Relaxed structures from a DFT study of Sc on Si's site next to interstitial H in SiC (P63mc); 4H polytype

They can include metastable forms, forms that only their symmetry keeps from distorting, and reference structures, such as a clean host or a free molecule. Many lattices were held, and may come from another functional. Learned potentials proposed many of the starting structures, and made any amorphous part.

A supercell with the defect (80 C, 1 H, 1 Sc and 79 Si atoms, charge -2), relaxed in r2SCAN:
161
Lattice="-6.1558 10.6622 0 7.6948 -2.6655 -10.0772 -12.3116 -5.3311 0" pbc="T T T"
Si 4.582 -2.685 -10.06
Si -7.69 -2.644 -10.076
Si -3.078 5.38 -10.063
H 3.066 -3.54 -9.448
C -6.153 -5.324 -8.187
C -3.079 -5.331 -8.192
C -7.696 -2.658 -8.185
C -4.624 -2.663 -8.188
C -1.55 -2.665 -8.194
C 4.661 -2.644 -8.155
C -9.233 -0.001 -8.186
C -6.157 0.001 -8.19
C -3.078 0.002 -8.19
C -0.002 0.007 -8.19
C 3.08 0 -8.19
C -10.76 2.664 -8.184
C -7.694 2.661 -8.186
C -4.619 2.663 -8.188
C -1.532 2.665 -8.185
C 1.538 2.665 -8.191
C -6.156 5.332 -8.195
C -3.071 5.289 -8.159
C 0.001 5.333 -8.188
C 1.502 -2.642 -7.981
Si -4.618 -6.219 -7.559
Si -6.158 -3.553 -7.559
Si -3.079 -3.551 -7.566
Si -7.694 -0.885 -7.554
Si -4.618 -0.885 -7.559
Si -1.534 -0.891 -7.565
Si 4.621 -0.887 -7.552
Si -9.231 1.777 -7.555
Si -6.153 1.777 -7.558
Si -3.075 1.782 -7.562
Si -0.003 1.773 -7.559
Si 3.075 1.772 -7.563
Si -7.69 4.446 -7.564
Si -4.614 4.445 -7.559
Si 1.534 4.441 -7.561
Si -3.088 7.117 -7.625
Si -0.003 -3.546 -7.537
Si 1.531 -0.889 -7.531
Si -1.542 4.437 -7.549
Si 0.007 7.115 -7.55
C -7.696 -6.213 -5.652
C -9.24 -3.552 -5.671
C -6.159 -3.552 -5.667
C -3.08 -3.556 -5.673
C -10.776 -0.891 -5.667
C -7.693 -0.884 -5.66
C -4.618 -0.885 -5.664
C -1.532 -0.892 -5.67
C -12.303 1.775 -5.652
C -9.233 1.776 -5.662
C -6.155 1.777 -5.662
C -3.078 1.78 -5.668
C -0.005 1.779 -5.66
C -10.774 4.443 -5.661
C -7.698 4.443 -5.67
C -1.535 4.44 -5.653
C -4.622 4.452 -5.666
C -3.06 7.103 -5.663
C 1.54 -0.861 -5.632
C -6.177 7.094 -5.639
Si -4.609 7.993 -5.067
Si -9.235 -5.325 -5.028
Si -6.157 -5.328 -5.033
Si -7.704 -2.667 -5.05
Si -4.612 -2.667 -5.047
Si -1.538 -2.671 -5.037
Si -12.312 -0.001 -5.034
Si -9.239 -0.003 -5.043
Si -6.153 0.003 -5.015
Si -3.068 -0.002 -5.048
Si 0.002 0.004 -5.028
Si -10.77 2.665 -5.033
Si -7.693 2.671 -5.043
Si -4.616 2.68 -5.049
Si -1.541 2.667 -5.033
Si 1.535 2.664 -5.04
Si -9.233 5.333 -5.04
Si -6.16 5.331 -5.032
Si -3.075 5.345 -5.044
Si -1.543 7.992 -5.041
C -10.779 -2.669 -3.151
C -7.714 -2.677 -3.18
C -4.602 -2.671 -3.177
C -9.248 -0.007 -3.168
C -3.062 -0.007 -3.176
C -7.694 2.678 -3.168
C -4.614 2.687 -3.18
C -9.232 5.334 -3.153
C -7.689 7.994 -3.157
C -4.615 7.995 -3.158
C -9.232 -5.332 -3.142
C -12.316 -0.001 -3.147
C -6.154 0 -3.116
C -0.002 0 -3.142
C -13.845 2.67 -3.146
C -10.769 2.667 -3.144
C -1.543 2.662 -3.143
C -12.307 5.337 -3.144
C -6.156 5.328 -3.145
C -3.077 5.334 -3.15
Si -10.773 -4.447 -2.514
Si -7.697 -4.445 -2.511
Si -12.316 -1.78 -2.515
Si -9.234 -1.779 -2.526
Si -6.16 -1.827 -2.534
Si -3.069 -1.779 -2.528
Si -13.853 0.893 -2.518
Si -10.777 0.886 -2.512
Si -7.729 0.907 -2.515
Si -4.571 0.919 -2.533
Si -1.54 0.881 -2.497
Si -15.391 3.55 -2.521
Si -12.308 3.559 -2.513
Si -9.228 3.56 -2.512
Si -6.153 3.55 -2.522
Si -3.078 3.561 -2.514
Si -10.765 6.228 -2.502
Si -7.692 6.22 -2.518
Si -4.616 6.221 -2.521
Si -6.151 8.882 -2.521
C -6.183 -2.032 -0.737
C -7.893 0.999 -0.703
C -4.399 1.043 -0.737
C -9.191 8.865 -0.657
C -10.763 -4.447 -0.621
C -12.314 -1.777 -0.622
C -9.239 -1.779 -0.632
C -13.857 0.905 -0.623
C -10.818 0.887 -0.62
C -1.511 0.877 -0.61
C -15.395 3.54 -0.623
C -12.311 3.561 -0.621
C -9.244 3.587 -0.62
C -6.154 3.553 -0.628
C -3.053 3.603 -0.619
C -13.876 6.176 -0.619
C -10.753 6.219 -0.614
C -7.687 6.217 -0.624
C -4.62 6.219 -0.623
C -6.143 8.883 -0.623
Sc -6.11 -0.023 -0.062
Si -10.772 -2.666 -0.005
Si -7.7 -2.703 -0.02
Si -12.332 0.002 -0.001
Si -9.258 0.017 -0.016
Si -13.847 2.673 -0.002
Si -10.773 2.669 -0.005
Si -7.719 2.672 -0.013
Si -4.583 2.688 -0.018
Si -1.541 2.655 -0.003
Si -18.461 5.332 0
Si -15.395 5.311 0.001
Si -12.3 5.343 -0.004
Si -9.239 5.344 0.001
Si -6.158 5.324 -0.005
Si -7.688 7.996 -0.009
Si -4.619 7.991 0

A supercell with the defect (48 C, 1 H, 1 Sc and 47 Si atoms, charge -2), relaxed in r2SCAN:
97
Lattice="9.2337 5.3311 0 -9.2337 5.3311 0 0 5.3311 10.0772" pbc="T T T"
Si -4.622 2.679 0
Si -6.156 5.369 0.01
Si -4.65 7.98 0.011
Si -1.551 7.997 0.002
H -6.17 7.12 0.628
C -1.546 2.666 1.888
C -6.151 5.286 1.919
C -3.079 5.332 1.888
C -0.005 5.339 1.891
C 3.081 5.332 1.888
C 6.162 5.335 1.888
C -4.573 8.016 1.916
C -1.531 7.995 1.897
C 1.538 7.991 1.89
C 4.621 7.991 1.896
C 0.002 10.66 1.889
C 1.499 2.691 2.094
Si -6.165 7.118 2.445
Si -0.002 1.786 2.544
Si -4.615 4.434 2.525
Si -1.539 4.44 2.513
Si 1.532 4.442 2.544
Si 4.627 4.442 2.519
Si -3.071 7.111 2.525
Si 0.003 7.108 2.519
Si 3.079 7.107 2.52
Si 6.16 7.107 2.513
Si -1.534 9.772 2.516
Si 1.543 9.765 2.525
C -1.539 4.436 4.409
C 1.543 4.47 4.44
C -6.138 7.105 4.402
C -3.072 7.099 4.418
C 0.004 7.111 4.419
C 3.079 7.113 4.419
C 6.159 7.102 4.408
C -4.612 9.775 4.413
C -1.538 9.767 4.412
C 1.537 9.771 4.424
C 4.626 9.77 4.419
C -0.021 12.427 4.439
Si -3.075 5.326 5.044
Si -0.004 5.332 5.038
Si 3.086 5.335 5.043
Si -7.686 7.997 5.014
Si -4.621 7.99 5.033
Si -1.542 7.992 5.037
Si 4.625 7.995 5.034
Si 7.691 7.992 5.047
Si -3.074 10.658 5.035
Si -0.003 10.663 5.045
Si 3.083 10.681 5.024
Si 1.541 7.999 5.065
C -0.021 5.322 6.905
C -4.614 8.002 6.923
C -1.547 7.99 6.913
C 4.633 7.989 6.905
C -6.136 10.658 6.911
C -3.066 10.658 6.917
C 0.003 10.671 6.918
C 3.08 10.682 6.899
C 6.153 10.659 6.932
C -1.545 13.329 6.928
C 1.54 13.335 6.92
C 1.542 7.995 6.967
Si 1.535 6.168 7.547
Si 3.121 8.918 7.546
Si -1.54 6.219 7.559
Si -6.153 8.888 7.572
Si -3.08 8.885 7.563
Si -0.034 8.906 7.568
Si 6.154 8.884 7.579
Si -4.606 11.548 7.551
Si -1.537 11.555 7.564
Si 1.543 11.557 7.551
Si 4.616 11.561 7.562
Si -0.004 14.213 7.561
C 1.514 5.964 9.345
C 3.288 9.038 9.343
C -0.196 9 9.382
C -4.579 11.532 9.421
C 1.542 11.555 9.449
C -1.538 6.22 9.452
C -6.143 8.873 9.463
C -3.107 8.886 9.457
C 6.172 8.884 9.466
C -1.552 11.579 9.457
C 4.643 11.593 9.457
C -0.023 14.176 9.456
Sc 1.582 7.972 10.015
Si -1.559 8.014 10.064
Si -3.072 10.661 10.063
Si -0.023 10.675 10.063
Si 3.111 10.689 10.056
Si 6.157 10.658 10.068
Si 1.546 13.332 10.068
Si -0.004 15.953 10.057

A supercell with the defect (48 C, 1 H, 1 Sc and 47 Si atoms, charge -2), relaxed in HSE06:
97
Lattice="9.2337 5.3311 0 -9.2337 5.3311 0 0 5.3311 10.0772" pbc="T T T"
Si -4.621 2.68 0
Si -6.156 5.366 0.009
Si -4.647 7.982 0.009
Si -1.551 7.996 0.002
H -6.172 7.121 0.626
C -1.546 2.666 1.888
C -6.151 5.288 1.919
C -3.079 5.331 1.888
C -0.004 5.339 1.892
C 3.08 5.332 1.888
C 6.162 5.335 1.888
C -4.574 8.015 1.915
C -1.532 7.995 1.898
C 1.538 7.991 1.89
C 4.621 7.991 1.897
C 0.002 10.66 1.889
C 1.499 2.69 2.097
Si -6.165 7.117 2.449
Si -0.003 1.786 2.546
Si -4.615 4.435 2.525
Si -1.539 4.44 2.513
Si 1.532 4.443 2.546
Si 4.626 4.443 2.519
Si -3.071 7.111 2.525
Si 0.003 7.108 2.519
Si 3.079 7.107 2.52
Si 6.16 7.107 2.513
Si -1.534 9.772 2.516
Si 1.542 9.766 2.525
C -1.539 4.436 4.409
C 1.542 4.471 4.441
C -6.137 7.105 4.403
C -3.072 7.099 4.418
C 0.004 7.111 4.419
C 3.079 7.113 4.418
C 6.159 7.101 4.408
C -4.612 9.774 4.413
C -1.538 9.767 4.412
C 1.537 9.771 4.424
C 4.626 9.77 4.419
C -0.021 12.427 4.44
Si -3.075 5.326 5.044
Si -0.005 5.332 5.037
Si 3.087 5.335 5.042
Si -7.686 7.997 5.013
Si -4.621 7.991 5.034
Si -1.542 7.992 5.036
Si 4.625 7.994 5.033
Si 7.691 7.992 5.047
Si -3.074 10.658 5.035
Si -0.003 10.663 5.045
Si 3.083 10.681 5.023
Si 1.541 7.999 5.064
C -0.022 5.322 6.905
C -4.613 8.002 6.923
C -1.547 7.99 6.913
C 4.633 7.989 6.905
C -6.136 10.658 6.911
C -3.066 10.658 6.917
C 0.003 10.671 6.918
C 3.08 10.682 6.899
C 6.153 10.659 6.933
C -1.545 13.329 6.929
C 1.54 13.335 6.92
C 1.542 7.995 6.965
Si 1.534 6.168 7.545
Si 3.121 8.918 7.544
Si -1.54 6.219 7.56
Si -6.153 8.889 7.572
Si -3.08 8.885 7.563
Si -0.033 8.905 7.567
Si 6.154 8.884 7.579
Si -4.606 11.548 7.552
Si -1.537 11.555 7.565
Si 1.543 11.557 7.552
Si 4.616 11.561 7.562
Si -0.003 14.213 7.561
C 1.513 5.962 9.344
C 3.29 9.039 9.342
C -0.194 8.999 9.382
C -4.579 11.532 9.422
C 1.542 11.555 9.449
C -1.538 6.22 9.453
C -6.143 8.873 9.463
C -3.107 8.887 9.457
C 6.173 8.884 9.466
C -1.553 11.579 9.457
C 4.644 11.595 9.457
C -0.023 14.175 9.456
Sc 1.584 7.971 10.017
Si -1.561 8.013 10.063
Si -3.072 10.661 10.063
Si -0.023 10.676 10.062
Si 3.113 10.691 10.055
Si 6.157 10.658 10.068
Si 1.545 13.332 10.067
Si -0.005 15.951 10.056

A supercell with the defect (48 C, 1 H, 1 Sc and 47 Si atoms, charge -2), relaxed in PBEsol:
97
Lattice="9.2337 5.3311 0 -9.2337 5.3311 0 0 5.3311 10.0772" pbc="T T T"
Si -4.622 2.679 0.002
Si -6.153 5.366 0.01
Si -4.645 7.979 0.011
Si -1.551 7.997 0.003
H -6.174 7.121 0.623
C -1.546 2.665 1.888
C -6.15 5.289 1.918
C -3.078 5.331 1.888
C -0.004 5.339 1.891
C 3.08 5.333 1.889
C 6.161 5.334 1.889
C -4.574 8.014 1.915
C -1.531 7.995 1.898
C 1.538 7.992 1.89
C 4.621 7.991 1.897
C 0.001 10.66 1.889
C 1.501 2.69 2.085
Si -6.164 7.117 2.45
Si -0.004 1.785 2.541
Si -4.613 4.434 2.526
Si -1.538 4.439 2.513
Si 1.532 4.444 2.54
Si 4.625 4.442 2.519
Si -3.07 7.11 2.526
Si 0.004 7.108 2.52
Si 3.079 7.109 2.52
Si 6.159 7.107 2.514
Si -1.536 9.771 2.516
Si 1.542 9.766 2.525
C -1.539 4.435 4.409
C 1.543 4.47 4.437
C -6.137 7.105 4.4
C -3.072 7.098 4.419
C 0.004 7.111 4.419
C 3.079 7.114 4.418
C 6.159 7.101 4.407
C -4.612 9.774 4.413
C -1.538 9.766 4.412
C 1.537 9.771 4.423
C 4.626 9.77 4.419
C -0.02 12.427 4.437
Si -3.075 5.326 5.046
Si -0.005 5.332 5.036
Si 3.087 5.335 5.042
Si -7.685 7.997 5.011
Si -4.62 7.991 5.034
Si -1.541 7.992 5.036
Si 4.626 7.994 5.034
Si 7.691 7.992 5.047
Si -3.073 10.658 5.036
Si -0.002 10.663 5.044
Si 3.083 10.681 5.023
Si 1.541 7.999 5.064
C -0.021 5.323 6.905
C -4.614 8.001 6.924
C -1.547 7.989 6.913
C 4.632 7.988 6.905
C -6.136 10.658 6.911
C -3.065 10.658 6.918
C 0.004 10.672 6.918
C 3.079 10.681 6.899
C 6.153 10.659 6.934
C -1.545 13.33 6.93
C 1.541 13.336 6.918
C 1.541 7.995 6.965
Si 1.535 6.171 7.544
Si 3.119 8.916 7.543
Si -1.54 6.219 7.561
Si -6.153 8.889 7.572
Si -3.079 8.885 7.564
Si -0.032 8.905 7.566
Si 6.153 8.884 7.581
Si -4.605 11.548 7.552
Si -1.536 11.555 7.565
Si 1.543 11.558 7.552
Si 4.615 11.559 7.563
Si -0.003 14.215 7.561
C 1.515 5.969 9.347
C 3.285 9.034 9.345
C -0.195 9 9.383
C -4.577 11.531 9.424
C 1.542 11.557 9.449
C -1.54 6.219 9.454
C -6.143 8.875 9.464
C -3.106 8.885 9.458
C 6.17 8.883 9.468
C -1.551 11.579 9.457
C 4.642 11.592 9.458
C -0.022 14.177 9.457
Sc 1.575 7.976 10.009
Si -1.56 8.01 10.066
Si -3.069 10.659 10.065
Si -0.02 10.678 10.065
Si 3.108 10.691 10.059
Si 6.155 10.656 10.069
Si 1.546 13.334 10.068
Si -0.007 15.954 10.06

A supercell with the defect (48 C, 1 H, 1 Sc and 47 Si atoms, charge -2), relaxed in RPBE:
97
Lattice="9.2337 5.3311 0 -9.2337 5.3311 0 0 5.3311 10.0772" pbc="T T T"
Si -4.623 2.679 0.001
Si -6.153 5.366 0.01
Si -4.646 7.979 0.011
Si -1.551 7.997 0.003
H -6.169 7.119 0.627
C -1.546 2.665 1.888
C -6.15 5.287 1.92
C -3.078 5.331 1.888
C -0.004 5.339 1.891
C 3.08 5.332 1.888
C 6.161 5.335 1.888
C -4.573 8.015 1.916
C -1.531 7.995 1.898
C 1.538 7.991 1.89
C 4.621 7.99 1.897
C 0.001 10.66 1.889
C 1.5 2.69 2.094
Si -6.163 7.116 2.449
Si -0.005 1.784 2.544
Si -4.613 4.433 2.526
Si -1.538 4.44 2.513
Si 1.532 4.445 2.543
Si 4.626 4.443 2.519
Si -3.069 7.11 2.526
Si 0.004 7.108 2.52
Si 3.079 7.108 2.52
Si 6.16 7.107 2.514
Si -1.535 9.772 2.516
Si 1.542 9.765 2.525
C -1.539 4.435 4.408
C 1.543 4.471 4.439
C -6.137 7.105 4.4
C -3.072 7.098 4.418
C 0.004 7.111 4.418
C 3.079 7.114 4.418
C 6.159 7.101 4.407
C -4.612 9.774 4.412
C -1.538 9.767 4.411
C 1.537 9.771 4.423
C 4.626 9.77 4.419
C -0.021 12.427 4.438
Si -3.075 5.326 5.046
Si -0.005 5.332 5.036
Si 3.087 5.336 5.042
Si -7.685 7.997 5.01
Si -4.62 7.991 5.034
Si -1.542 7.991 5.036
Si 4.626 7.994 5.033
Si 7.691 7.992 5.047
Si -3.073 10.658 5.035
Si -0.003 10.663 5.044
Si 3.083 10.681 5.022
Si 1.541 7.999 5.064
C -0.022 5.323 6.905
C -4.614 8.002 6.924
C -1.547 7.989 6.912
C 4.632 7.988 6.905
C -6.135 10.658 6.911
C -3.065 10.658 6.917
C 0.004 10.672 6.918
C 3.079 10.682 6.898
C 6.152 10.659 6.934
C -1.545 13.33 6.93
C 1.541 13.336 6.918
C 1.541 7.995 6.966
Si 1.535 6.17 7.544
Si 3.12 8.917 7.542
Si -1.54 6.219 7.56
Si -6.153 8.889 7.572
Si -3.079 8.885 7.564
Si -0.033 8.905 7.565
Si 6.153 8.884 7.581
Si -4.605 11.548 7.552
Si -1.536 11.555 7.565
Si 1.543 11.558 7.551
Si 4.615 11.56 7.563
Si -0.003 14.214 7.561
C 1.514 5.966 9.346
C 3.287 9.036 9.344
C -0.197 9.001 9.382
C -4.577 11.531 9.422
C 1.542 11.556 9.449
C -1.539 6.22 9.453
C -6.144 8.875 9.463
C -3.107 8.886 9.457
C 6.17 8.884 9.468
C -1.552 11.58 9.457
C 4.642 11.593 9.457
C -0.023 14.176 9.456
Sc 1.576 7.975 10.015
Si -1.561 8.011 10.065
Si -3.069 10.659 10.064
Si -0.021 10.678 10.064
Si 3.11 10.691 10.058
Si 6.155 10.657 10.068
Si 1.546 13.334 10.067
Si -0.007 15.953 10.059
